Relaxed point defects in ZnMg2TeSe2 (Imm2)

Each is one defect in a periodic cell, named by the atoms that it adds and removes. Nearby atoms may have rearranged, and its site needn't be the most stable one. Unless it was free, the lattice is the bulk crystal's, which may come from another functional.

Mg in place of one Te atom (Mg17Se16Te7Zn8, charge +1, atomic moments summing to 0.4 μB), relaxed in r2SCAN+rVV10:
48
Lattice="8.496 0 -6.0161 -8.496 0 -6.0161 0 12.6351 0" pbc="T T T"
Mg 0.032 4.079 -11.844
Mg 0.036 8.564 -11.84
Se 2.137 4.164 -10.354
Se -2.114 4.269 -10.42
Se -2.113 8.366 -10.42
Se 2.138 8.472 -10.345
Mg 0.324 12.629 -9.291
Zn -2.113 6.318 -9.063
Zn 2.155 6.314 -9.081
Mg 2.314 2.058 -8.861
Mg -2.273 2.278 -8.855
Mg -2.278 10.356 -8.855
Mg 2.319 10.573 -8.844
Te 0.026 6.316 -7.555
Te 4.284 6.315 -7.564
Se -0.04 2.016 -7.502
Te -4.249 6.321 -7.532
Se -0.047 10.612 -7.497
Se -4.354 2.111 -7.358
Se 4.336 2.09 -7.354
Se -4.356 10.527 -7.354
Se 4.347 10.538 -7.348
Zn -4.051 0.002 -6.297
Zn 4.158 12.632 -6.12
Zn -0.093 12.633 -6.008
Zn -8.062 0.012 -5.927
Mg 0.015 4.12 -5.875
Mg 0.015 8.511 -5.876
Mg -4.251 4.163 -5.786
Mg 4.26 4.158 -5.831
Mg -4.253 8.477 -5.781
Mg 4.261 8.47 -5.83
Te -2.239 0.003 -4.48
Te 2.066 -0.001 -4.544
Te 6.264 0.001 -4.457
Se -2.085 4.247 -4.414
Se 2.121 4.253 -4.42
Se -2.084 8.395 -4.414
Se 2.12 8.383 -4.421
Zn -2.062 6.322 -3.059
Zn 2.109 6.318 -3.054
Mg 2.051 2.227 -2.859
Mg 2.05 10.408 -2.857
Mg -2.061 2.255 -2.801
Mg -2.052 10.385 -2.799
Te 0.026 6.323 -1.474
Se 0.019 2.038 -1.352
Se 0.023 10.609 -1.342

Mg in place of one Te atom (Mg17Se16Te7Zn8, charge -1, atomic moments summing to 0.3 μB), relaxed in r2SCAN+rVV10:
48
Lattice="8.496 0 -6.0161 -8.496 0 -6.0161 0 12.6351 0" pbc="T T T"
Mg 0.003 4.118 -11.829
Mg 0.003 8.537 -11.827
Te -1.868 0.007 -10.554
Se -2.113 4.275 -10.375
Se -2.106 8.361 -10.365
Se 2.083 4.159 -10.312
Se 2.083 8.432 -10.316
Zn 2.088 6.296 -9.076
Zn -2.16 6.314 -8.993
Mg -2.077 2.191 -8.867
Mg -2.075 10.451 -8.865
Mg 2.112 2.017 -8.735
Mg 2.137 10.546 -8.711
Se -4.254 2.162 -7.546
Te -0.026 6.315 -7.486
Te 4.213 6.317 -7.503
Se -4.248 10.498 -7.543
Te -4.291 6.333 -7.441
Se -0.056 2.048 -7.293
Se 4.254 2.076 -7.25
Se -0.049 10.58 -7.292
Se 4.272 10.54 -7.226
Zn -5.076 0.023 -6.546
Mg -7.894 0.026 -6.129
Zn 4.325 0 -5.919
Zn -0.246 12.632 -5.921
Mg -4.321 4.051 -5.805
Mg -0.072 4.117 -5.798
Mg 4.256 4.143 -5.781
Mg -0.076 8.514 -5.793
Mg 4.261 8.476 -5.76
Mg -4.321 8.611 -5.801
Te -2.576 0.005 -4.543
Te 2.044 0.009 -4.484
Se -2.191 4.235 -4.353
Se 2.087 4.315 -4.424
Se 2.083 8.338 -4.415
Se -2.193 8.408 -4.346
Zn -5.877 12.579 -4.256
Zn -2.164 6.319 -3.022
Zn 2.11 6.325 -3.005
Mg 2.085 2.293 -2.879
Mg 2.089 10.365 -2.869
Mg -2.209 2.153 -2.807
Mg -2.204 10.492 -2.8
Te -0.023 6.328 -1.483
Se -0.023 2.161 -1.443
Se -0.017 10.506 -1.429

Mg in place of one Te atom (Mg17Se16Te7Zn8, charge -3, atomic moments summing to 0.4 μB), relaxed in r2SCAN+rVV10:
48
Lattice="8.496 0 -6.0161 -8.496 0 -6.0161 0 12.6351 0" pbc="T T T"
Mg -0.017 4.123 -11.851
Mg 0.02 8.509 -11.837
Te -1.943 0.023 -10.572
Se -2.141 4.261 -10.386
Se -2.106 8.309 -10.395
Se 2.068 4.056 -10.348
Se 2.006 8.249 -10.279
Zn 2.021 6.149 -9.064
Mg 2.123 1.688 -9.031
Mg -2.056 2.179 -8.857
Zn -2.279 6.286 -8.94
Mg -1.992 10.428 -8.926
Mg 2.097 10.42 -8.761
Se -4.169 10.538 -7.686
Se -4.218 2.219 -7.528
Te -0.094 6.28 -7.451
Te 4.165 6.275 -7.482
Se 0.044 2.046 -7.387
Se 4.222 2.038 -7.358
Te -4.345 6.495 -7.389
Se -0.018 10.543 -7.285
Se 4.274 10.498 -7.228
Zn -4.953 0.047 -6.489
Zn 4.343 12.624 -5.985
Mg -7.846 0.009 -5.893
Zn -0.029 0.024 -5.947
Mg -4.344 4.176 -5.869
Mg -0.081 4.055 -5.811
Mg 4.232 4.052 -5.812
Mg -0.183 8.509 -5.762
Mg 4.227 8.463 -5.737
Mg -4.613 9.894 -5.214
Te -2.221 0.04 -4.562
Te 2.162 12.632 -4.471
Se -2.214 4.264 -4.371
Se 2.075 4.258 -4.415
Se 2.019 8.324 -4.42
Se -2.346 8.504 -4.381
Zn -5.793 12.204 -4.365
Zn -2.254 6.402 -3.081
Zn 2.141 6.289 -2.985
Mg -2.169 2.166 -2.817
Mg 2.098 2.248 -2.829
Mg 2.105 10.355 -2.845
Mg -2.15 10.526 -2.777
Te -0.082 6.319 -1.545
Se -0.013 2.125 -1.403
Se 0.012 10.514 -1.39

Zn in place of one Se atom (Mg16Se15Te8Zn9, charge +4), relaxed in r2SCAN+rVV10:
48
Lattice="8.496 0 -6.0161 -8.496 0 -6.0161 0 12.6351 0" pbc="T T T"
Mg -0.184 8.711 -11.76
Se 2.137 8.359 -10.439
Se -2.21 4.181 -10.296
Se -2.207 8.407 -10.317
Zn -1.863 6.315 -9.275
Mg -2.121 2.02 -8.871
Mg -2.143 10.455 -8.751
Mg 2.122 10.598 -8.822
Zn 2.146 6.813 -8.557
Mg 2.112 1.71 -8.444
Se -4.247 1.971 -7.442
Te -0.046 6.242 -7.445
Te 4.328 6.257 -7.429
Te -4.183 6.354 -7.44
Se 0.022 10.517 -7.417
Se 4.219 10.524 -7.408
Se -4.292 10.571 -7.397
Se -0.086 2.042 -7.333
Se 4.311 2.042 -7.334
Zn -6.37 6.739 -6.232
Mg -3.688 3.976 -6.141
Mg 7.926 3.971 -6.138
Zn -4.21 12.596 -6.041
Zn -0.007 12.56 -6.04
Zn 4.25 12.566 -6.025
Mg 0.042 8.549 -5.811
Mg 4.219 8.559 -5.799
Mg -4.05 8.715 -5.752
Mg 0.075 4.012 -5.743
Mg 4.168 4.018 -5.745
Te -6.371 0.071 -4.57
Te -2.123 12.519 -4.539
Te 6.376 12.529 -4.544
Te 2.117 12.615 -4.544
Se 2.127 8.36 -4.355
Se -2.045 4.179 -4.286
Se 2.122 4.207 -4.279
Se -2.028 8.404 -4.31
Zn -2.372 6.316 -3.263
Zn 2.13 6.301 -3.144
Mg -2.149 2.018 -2.858
Mg 2.117 2.116 -2.813
Mg 2.119 10.442 -2.847
Mg -2.115 10.444 -2.732
Se -0.021 1.969 -1.432
Te -0.063 6.353 -1.425
Se 0.035 10.562 -1.38
Zn -0.03 12.592 -0.036

Zn in place of one Se atom (Mg16Se15Te8Zn9, charge -2), relaxed in r2SCAN+rVV10:
48
Lattice="8.496 0 -6.0161 -8.496 0 -6.0161 0 12.6351 0" pbc="T T T"
Mg -0.04 8.531 -11.77
Te -2.058 12.584 -10.529
Se -2.121 4.326 -10.363
Se 2.028 8.342 -10.306
Se -2.194 8.377 -10.326
Mg 2.556 2.752 -9.113
Zn 1.86 5.72 -9.119
Mg -1.892 2.219 -8.931
Zn -2.25 6.319 -8.879
Mg 2.111 10.482 -8.919
Mg -2.125 10.417 -8.782
Se -4.054 1.858 -7.614
Se 0.259 2.197 -7.54
Te 4.153 6.377 -7.548
Te -0.092 6.437 -7.404
Se -4.302 10.456 -7.405
Se 4.214 10.644 -7.386
Se 0.027 10.656 -7.378
Se 4.318 2.125 -7.296
Te -4.376 6.09 -7.31
Zn 0.084 0.17 -6.141
Zn -4.281 12.549 -6.113
Zn 4.251 0.051 -5.984
Mg 8.361 4.229 -6.043
Mg 0.121 4.155 -5.872
Mg 4.248 8.547 -5.86
Mg 4.29 4.222 -5.808
Mg -4.427 8.428 -5.808
Mg -0.036 8.63 -5.772
Mg -4.051 3.481 -5.629
Zn -6.338 4.37 -5.09
Te -2.106 0.076 -4.609
Te -6.347 0.137 -4.52
Te 2.113 0.114 -4.451
Se -1.938 4.305 -4.389
Se 2.126 8.426 -4.377
Se -2.243 8.539 -4.446
Se 2.176 4.303 -4.34
Zn -2.273 6.437 -3.138
Zn 2.102 6.359 -2.959
Mg -2.186 2.266 -2.874
Mg -2.168 10.539 -2.835
Mg 2.082 10.474 -2.845
Mg 2.155 2.362 -2.652
Te -0.157 6.495 -1.631
Se -0.093 2.033 -1.457
Se -0.033 10.562 -1.384
Zn 0.047 0.011 -0.071

Zn in place of one Se atom (Mg16Se15Te8Zn9, charge -4), loosely relaxed in r2SCAN+rVV10:
48
Lattice="8.496 0 -6.0161 -8.496 0 -6.0161 0 12.6351 0" pbc="T T T"
Mg 0.072 8.432 -11.853
Mg -0.204 3.629 -11.55
Te -2.074 12.622 -10.541
Se -2.091 8.418 -10.445
Se 2.128 8.558 -10.369
Zn 2.161 6.009 -9.567
Mg 2.113 2.631 -9.361
Zn -2.105 6.376 -8.992
Mg -1.939 2.245 -8.864
Mg -2.078 10.43 -8.849
Mg 2.13 10.55 -8.841
Se -4.084 1.898 -7.557
Te 0.111 6.294 -7.577
Te 4.169 6.299 -7.562
Se -4.238 10.447 -7.463
Se 0.149 2.062 -7.406
Se 4.082 2.061 -7.416
Te -4.174 6.217 -7.443
Se 0.017 10.585 -7.35
Se 4.241 10.581 -7.345
Zn -4.251 12.555 -6.158
Zn 0.099 0.066 -5.968
Zn 4.176 0.069 -5.97
Mg 0.005 8.455 -5.874
Mg 4.255 8.455 -5.863
Mg 0.137 4.094 -5.824
Mg 4.083 4.089 -5.83
Mg -4.312 8.439 -5.836
Mg -4.074 3.641 -5.561
Zn -6.389 4.377 -5.2
Te -6.366 12.634 -4.607
Te -2.164 12.624 -4.542
Te 2.135 0.131 -4.364
Se -1.917 4.3 -4.352
Se -2.144 8.43 -4.442
Se 2.126 8.366 -4.38
Se 6.129 4.286 -4.349
Se 2.112 4.193 -4.179
Zn -2.106 6.391 -2.975
Mg -2.326 2.248 -2.861
Zn 2.139 6.323 -2.937
Mg 2.124 10.471 -2.903
Mg -2.165 10.436 -2.84
Mg 2.109 3.23 -1.593
Se -0.196 1.904 -1.518
Te -0.04 6.196 -1.421
Se -0.009 10.448 -1.444
Zn 0.007 12.553 -0.129

Zn in place of one Se atom (Mg16Se15Te8Zn9, charge -1, atomic moments summing to 0.3 μB), relaxed in r2SCAN+rVV10:
48
Lattice="8.496 0 -6.0161 -8.496 0 -6.0161 0 12.6351 0" pbc="T T T"
Mg 0.283 4.468 -11.493
Se 1.947 8.659 -10.501
Te -2.012 12.576 -10.517
Se -2.107 4.279 -10.424
Zn 2.599 4.451 -10.011
Zn 1.302 6.418 -9.7
Zn -2.298 6.319 -9.051
Mg -2.005 2.213 -8.901
Mg -2.134 10.33 -8.888
Mg 2.339 2.193 -8.844
Mg 2.068 10.534 -8.806
Te 3.935 6.109 -7.881
Se -4.128 2.007 -7.481
Se 0.117 2.061 -7.451
Te -4.366 6.228 -7.463
Te -0.187 6.476 -7.491
Se -4.226 10.514 -7.412
Se 4.205 10.518 -7.376
Se -0.052 10.602 -7.367
Se 4.426 1.968 -7.331
Zn -4.162 12.611 -6.092
Zn 0.014 0.055 -6.046
Mg 0.15 4.163 -5.975
Mg 4.096 8.314 -6.035
Mg 8.356 8.663 -5.951
Zn 4.327 12.569 -5.977
Mg 4.309 4.117 -5.928
Mg -4.093 3.922 -5.753
Mg -4.363 8.475 -5.828
Mg -0.116 8.6 -5.759
Te -6.281 0.023 -4.551
Te 2.155 0.04 -4.492
Te -2.082 0.086 -4.476
Se 6.218 8.335 -4.516
Se -1.888 4.22 -4.431
Se 2.204 4.278 -4.433
Se 2.075 8.374 -4.417
Se -2.251 8.427 -4.35
Zn -2.241 6.267 -3.096
Zn 2.036 6.317 -3.03
Mg 2.15 10.43 -2.859
Mg 2.181 2.283 -2.797
Mg -2.191 10.492 -2.839
Mg -1.935 2.304 -2.725
Te -0.12 6.389 -1.535
Se -0.017 10.704 -1.48
Se 0.165 2.315 -1.188
Zn 0.089 0.117 -0.071

Zn in place of one Se atom (Mg16Se15Te8Zn9, charge -3, atomic moments summing to 0.4 μB), loosely relaxed in r2SCAN+rVV10:
48
Lattice="8.496 0 -6.0161 -8.496 0 -6.0161 0 12.6351 0" pbc="T T T"
Mg 0.128 8.437 -11.844
Mg -0.281 3.57 -11.6
Se -2.047 8.434 -10.452
Se 2.186 8.427 -10.354
Zn 2.358 5.841 -9.458
Mg 1.883 2.583 -9.207
Zn -2.002 6.369 -9.064
Mg -2.01 2.21 -8.864
Mg -2.089 10.459 -8.859
Mg 2.138 10.476 -8.876
Te 0.152 6.252 -7.58
Te -4.113 6.374 -7.551
Se -4.104 1.978 -7.493
Se 4.028 2.093 -7.476
Te 4.247 6.306 -7.494
Se -4.233 10.525 -7.44
Se 0.02 10.564 -7.379
Se 4.243 10.581 -7.369
Se 0.042 2.051 -7.349
Zn -4.261 12.621 -6.115
Zn 0.094 -0.001 -5.967
Zn 4.128 0.072 -6.035
Mg 0.015 8.44 -5.894
Mg -4.068 4.05 -5.845
Mg 0.068 4.101 -5.778
Mg 4.063 4.069 -5.818
Mg -4.252 8.516 -5.813
Mg 4.274 8.498 -5.837
Zn -6.443 4.242 -5.146
Te -6.383 0.015 -4.564
Te 6.379 0.002 -4.572
Te -2.159 12.58 -4.536
Te 2.133 0.157 -4.384
Se -2.093 8.379 -4.394
Se 2.129 8.4 -4.394
Se -2.02 4.284 -4.336
Se 6.118 4.264 -4.34
Se 2.084 4.211 -4.178
Zn 2.154 6.358 -2.983
Mg -2.346 2.196 -2.884
Zn -2.047 6.347 -2.924
Mg 2.142 10.5 -2.904
Mg -2.132 10.405 -2.816
Mg 2.063 3.201 -1.632
Se -0.211 1.883 -1.548
Te 0.046 6.153 -1.377
Se 0.027 10.45 -1.424
Zn 0.013 12.552 -0.115

Zn in place of one Te atom (Mg16Se16Te7Zn9, charge -2), relaxed in r2SCAN+rVV10:
48
Lattice="8.496 0 -6.0161 -8.496 0 -6.0161 0 12.6351 0" pbc="T T T"
Mg 0.119 8.624 -11.867
Mg -0.034 4.116 -11.824
Te -2.016 0.092 -10.562
Se -2.173 4.219 -10.372
Se -2.024 8.333 -10.443
Se 2.05 4.136 -10.313
Se 2.183 8.496 -10.32
Zn 2.118 6.317 -9.123
Zn -2.125 6.296 -9.041
Mg -1.904 10.457 -8.973
Mg 2.403 10.843 -8.863
Mg 1.867 1.792 -8.844
Mg -2.285 2.171 -8.748
Se -4.059 10.278 -7.641
Te -4.269 6.244 -7.492
Te 0.008 6.317 -7.505
Te 4.239 6.325 -7.512
Se 4.119 2.059 -7.424
Se 0.147 10.59 -7.431
Se -4.369 1.915 -7.302
Se -0.157 2.089 -7.29
Se 4.413 10.554 -7.294
Zn 4.326 0.033 -6.015
Zn -8.163 0.571 -6.009
Zn -4.544 12.017 -5.971
Zn -0.035 12.608 -6.013
Mg 4.231 4.08 -5.864
Mg 0.018 8.571 -5.869
Mg -4.384 3.995 -5.845
Mg -0.049 4.125 -5.777
Mg -4.23 8.498 -5.815
Mg 4.293 8.515 -5.783
Zn -6.359 0.009 -4.66
Te -2.2 12.554 -4.561
Te 2.143 -0.001 -4.505
Se 2.118 4.246 -4.393
Se -2.234 4.304 -4.431
Se -2.083 8.413 -4.373
Se 2.125 8.387 -4.395
Zn 2.121 6.315 -3.05
Mg -2.34 2.182 -2.965
Zn -2.12 6.341 -3.03
Mg 2.088 2.198 -2.783
Mg 2.156 10.431 -2.784
Mg -1.971 10.459 -2.755
Se -0.193 2.337 -1.621
Te 0.016 6.37 -1.477
Se 0.103 10.692 -1.302

Zn in place of one Te atom (Mg16Se16Te7Zn9, charge -4), loosely relaxed in r2SCAN+rVV10:
48
Lattice="8.496 0 -6.0161 -8.496 0 -6.0161 0 12.6351 0" pbc="T T T"
Mg 0.041 4.204 -11.92
Mg 0.454 9.693 -11.363
Se -1.879 8.41 -10.489
Se 2.121 3.929 -10.398
Se -2.096 4.268 -10.412
Se 2.118 8.118 -10.147
Mg 2.126 1.351 -9.215
Zn 2.125 5.982 -9.045
Zn -2.151 6.38 -9.037
Mg -2.104 2.189 -8.858
Mg -2.025 10.45 -8.947
Mg 2.119 10.398 -8.674
Se -4.18 10.587 -7.707
Se 0.055 1.998 -7.479
Se 4.19 2.002 -7.478
Te -0.025 6.207 -7.459
Te 4.279 6.211 -7.461
Te -4.263 6.485 -7.498
Se -4.236 2.145 -7.439
Se -0.064 10.477 -7.261
Se 4.308 10.475 -7.272
Zn -8.067 0.013 -6.064
Zn 4.305 12.634 -6.051
Zn -4.663 0.01 -6.033
Zn -0.045 0.002 -6.043
Mg -4.297 4.209 -5.906
Mg -0.027 3.972 -5.843
Mg 4.278 3.978 -5.843
Mg 4.388 8.441 -5.753
Mg -0.137 8.439 -5.75
Mg -4.709 9.696 -5.345
Zn -6.377 11.838 -4.658
Te -2.196 0.064 -4.594
Te 6.457 0.069 -4.606
Te 2.131 12.631 -4.551
Se 2.125 8.306 -4.487
Se -2.368 8.402 -4.478
Se 2.125 4.198 -4.426
Se -2.156 4.26 -4.408
Zn 2.135 6.27 -3.005
Zn -2.093 6.367 -3.034
Mg -2.222 10.439 -2.935
Mg 2.125 10.36 -2.921
Mg -2.151 2.193 -2.844
Mg 2.125 2.19 -2.822
Se -0.069 10.58 -1.692
Te 0.023 6.478 -1.496
Se -0.017 2.148 -1.431

Zn in place of one Te atom (Mg16Se16Te7Zn9, charge -1, atomic moments summing to 0.4 μB), relaxed in r2SCAN+rVV10:
48
Lattice="8.496 0 -6.0161 -8.496 0 -6.0161 0 12.6351 0" pbc="T T T"
Mg 0.105 8.62 -11.852
Zn 0.086 0.575 -11.83
Mg -0.083 4.182 -11.841
Se -2.212 4.184 -10.374
Se 2.029 4.21 -10.366
Se -2.048 8.345 -10.442
Se 2.212 8.426 -10.377
Zn -2.132 6.283 -9.073
Zn 2.12 6.321 -9.062
Mg 1.805 1.976 -8.981
Mg 2.485 10.684 -9.032
Mg -1.939 10.435 -8.938
Mg -2.369 2.172 -8.695
Se 4.051 2.033 -7.516
Te -4.258 6.208 -7.519
Te -0.008 6.328 -7.507
Te 4.256 6.314 -7.512
Se -4.058 10.336 -7.52
Se 0.224 10.618 -7.549
Se -0.165 2.08 -7.352
Se 4.415 10.564 -7.355
Se -4.434 1.837 -7.183
Zn 4.242 0.034 -6.078
Zn 0.031 12.599 -6.095
Mg 4.195 4.042 -5.89
Mg 0.063 8.614 -5.906
Mg -4.368 3.996 -5.83
Mg -0.036 4.112 -5.802
Mg -4.172 8.423 -5.833
Mg 4.281 8.526 -5.809
Zn -4.32 12.003 -5.739
Zn -6.366 0.039 -4.788
Te 6.33 0.085 -4.497
Te -2.052 12.557 -4.508
Te 2.132 12.63 -4.503
Se 2.106 4.214 -4.379
Se -2.21 4.291 -4.432
Se -2.035 8.443 -4.38
Se 2.14 8.415 -4.382
Zn 2.128 6.314 -3.072
Zn -2.119 6.353 -3.063
Mg -2.312 2.204 -2.93
Mg 2.067 2.179 -2.749
Mg 2.182 10.443 -2.749
Mg -1.893 10.45 -2.704
Se -0.193 2.29 -1.522
Te 0.01 6.401 -1.509
Se 0.162 10.758 -1.199

Zn in place of one Te atom (Mg16Se16Te7Zn9, charge -3, atomic moments summing to 0.4 μB), loosely relaxed in r2SCAN+rVV10:
48
Lattice="8.496 0 -6.0161 -8.496 0 -6.0161 0 12.6351 0" pbc="T T T"
Mg 0.08 4.172 -11.911
Mg 0.343 9.873 -11.275
Zn 1.734 12.134 -10.522
Se 2.17 4.032 -10.383
Se -2.054 4.261 -10.417
Se -1.924 8.508 -10.402
Se 2.2 8.274 -10.274
Mg 2.192 1.607 -9.101
Zn 2.214 6.14 -9.11
Zn -2.014 6.393 -9.113
Mg -2.077 2.161 -8.866
Mg -2.237 10.487 -8.76
Mg 2.087 10.459 -8.713
Te -4.187 6.348 -7.579
Se -4.242 2.154 -7.477
Te 0.074 6.245 -7.518
Te 4.333 6.248 -7.491
Se 0.051 1.992 -7.437
Se 4.222 2.013 -7.424
Se -4.362 10.602 -7.364
Se -0.105 10.465 -7.264
Se 4.254 10.503 -7.321
Zn -0.113 12.606 -6.02
Zn 4.261 12.614 -6.01
Mg 0.011 4.001 -5.873
Mg -4.246 4.136 -5.875
Mg -4.325 8.554 -5.852
Zn -4.943 0.272 -5.834
Mg 4.308 4.03 -5.844
Mg -0.007 8.433 -5.768
Mg 4.418 8.474 -5.793
Te -2.317 0.021 -4.617
Te 6.406 12.631 -4.561
Se 2.205 8.329 -4.45
Te 2.078 12.614 -4.523
Se -2.108 4.232 -4.419
Se 2.149 4.237 -4.444
Se -2.18 8.28 -4.427
Zn -1.983 6.257 -2.973
Zn 2.103 6.283 -3.028
Mg -2.29 10.419 -2.986
Mg -2.173 2.148 -2.885
Mg 2.127 2.217 -2.86
Mg 2.105 10.362 -2.857
Se -0.14 10.528 -1.702
Se -0.037 2.183 -1.503
Te 0.084 6.476 -1.421
Zn 0.379 0.006 -0.327
